Relaxed structures: Ge/Si0.40625Ge0.59375 on Si(110)

Each layer is strained to the substrate's lattice, and an alloy is one quasirandom cell.

A superlattice of the two layers (Ge102Si26), relaxed in r2SCAN:
128
Lattice="7.682 0 0 0 10.864 0 0 0 32.2181" pbc="T T T"
Ge 3.846 0.022 1.015
Ge 7.678 0.029 1.01
Ge 1.915 4.04 0.979
Ge 5.766 4.051 1.007
Ge -0.001 5.48 0.979
Ge 3.841 5.459 1.008
Ge 1.918 9.484 1.019
Ge 5.765 9.467 0.993
Ge 3.842 1.338 3.049
Ge 1.919 2.751 3.039
Ge 0.002 6.758 3.044
Ge 5.762 8.169 3.043
Ge 0 1.337 3.05
Ge 5.763 2.749 3.052
Ge 3.839 6.759 3.055
Ge 1.92 8.172 3.055
Ge 0 0.028 5.092
Ge 3.841 0.029 5.09
Ge 1.921 4.047 5.089
Ge 5.762 4.049 5.097
Ge 0.001 5.457 5.09
Ge 3.841 5.458 5.099
Ge 1.921 9.482 5.094
Ge 5.762 9.481 5.085
Ge 0 1.331 7.139
Ge 3.842 1.332 7.135
Ge 1.92 2.74 7.132
Ge 5.762 2.741 7.138
Ge 0 6.766 7.131
Ge 3.841 6.767 7.138
Ge 1.92 8.176 7.137
Ge 5.762 8.176 7.13
Ge 0 0.026 9.186
Ge 3.841 0.025 9.176
Ge 1.92 4.049 9.174
Ge 5.762 4.05 9.178
Ge 0 5.46 9.175
Ge 3.841 5.459 9.18
Ge 1.92 9.48 9.181
Ge 5.762 9.48 9.174
Ge 0 1.334 11.231
Ge 3.842 1.333 11.215
Ge 1.921 2.742 11.215
Ge 5.761 2.743 11.22
Ge 0 6.765 11.219
Ge 3.841 6.763 11.225
Ge 1.921 8.174 11.225
Ge 5.761 8.174 11.217
Ge 3.842 0.032 13.258
Ge 7.681 0.031 13.28
Ge 1.919 4.045 13.257
Ge 5.763 4.043 13.266
Ge 0 5.454 13.257
Ge 3.841 5.456 13.27
Ge 1.921 9.486 13.265
Ge 5.761 9.483 13.257
Ge 0.002 1.312 15.348
Ge 3.839 1.338 15.301
Ge 1.914 2.744 15.301
Ge 5.768 2.742 15.314
Ge 0.003 6.762 15.295
Ge 3.838 6.771 15.309
Ge 1.915 8.181 15.306
Ge 5.767 8.174 15.294
Ge 3.838 0.006 17.322
Ge 1.916 4.054 17.339
Ge 5.765 4.066 17.346
Ge 5.792 9.497 17.325
Si 0.003 0.022 17.357
Ge 0.004 5.487 17.359
Ge 3.836 5.478 17.361
Ge 1.889 9.478 17.36
Si 7.674 1.285 19.329
Ge 1.887 2.679 19.335
Si 0.021 6.811 19.339
Si 3.818 6.816 19.326
Si 1.917 8.152 19.349
Ge 3.85 1.308 19.358
Ge 5.797 2.707 19.353
Ge 5.764 8.161 19.356
Ge 1.906 4.049 21.329
Si 5.775 4.075 21.289
Ge 3.861 5.443 21.269
Ge 7.66 5.477 21.309
Si 1.912 9.502 21.271
Si 5.771 9.508 21.331
Si 0.003 10.842 21.279
Si 3.838 10.813 21.309
Ge 3.814 1.334 23.248
Ge 0.024 1.312 23.274
Si 1.914 2.716 23.284
Ge 5.766 2.74 23.252
Ge 3.869 6.813 23.273
Si 7.655 6.809 23.277
Ge 1.888 8.178 23.254
Si 5.794 8.18 23.263
Ge 3.843 0.004 25.272
Si 7.681 0.025 25.291
Ge 1.911 4.044 25.254
Ge 5.768 4.065 25.285
Ge 0.003 5.505 25.273
Ge 3.835 5.477 25.298
Ge 1.887 9.482 25.306
Ge 5.796 9.484 25.254
Ge 3.85 1.312 27.303
Si 7.674 1.288 27.259
Ge 1.885 2.688 27.271
Ge 5.799 2.713 27.296
Si 0.023 6.804 27.275
Si 3.816 6.811 27.266
Si 1.915 8.15 27.289
Ge 5.765 8.155 27.293
Si 5.774 4.082 29.231
Ge 3.86 5.445 29.208
Si 1.912 9.498 29.21
Si 0.005 10.839 29.203
Ge 1.908 4.052 29.273
Ge 7.661 5.48 29.252
Si 5.771 9.506 29.269
Si 3.837 10.81 29.251
Ge 0.023 1.33 31.175
Ge 3.817 1.328 31.192
Si 1.92 2.712 31.225
Ge 5.761 2.739 31.186
Ge 3.872 6.81 31.213
Si 7.654 6.813 31.223
Ge 1.893 8.174 31.195
Si 5.789 8.182 31.208
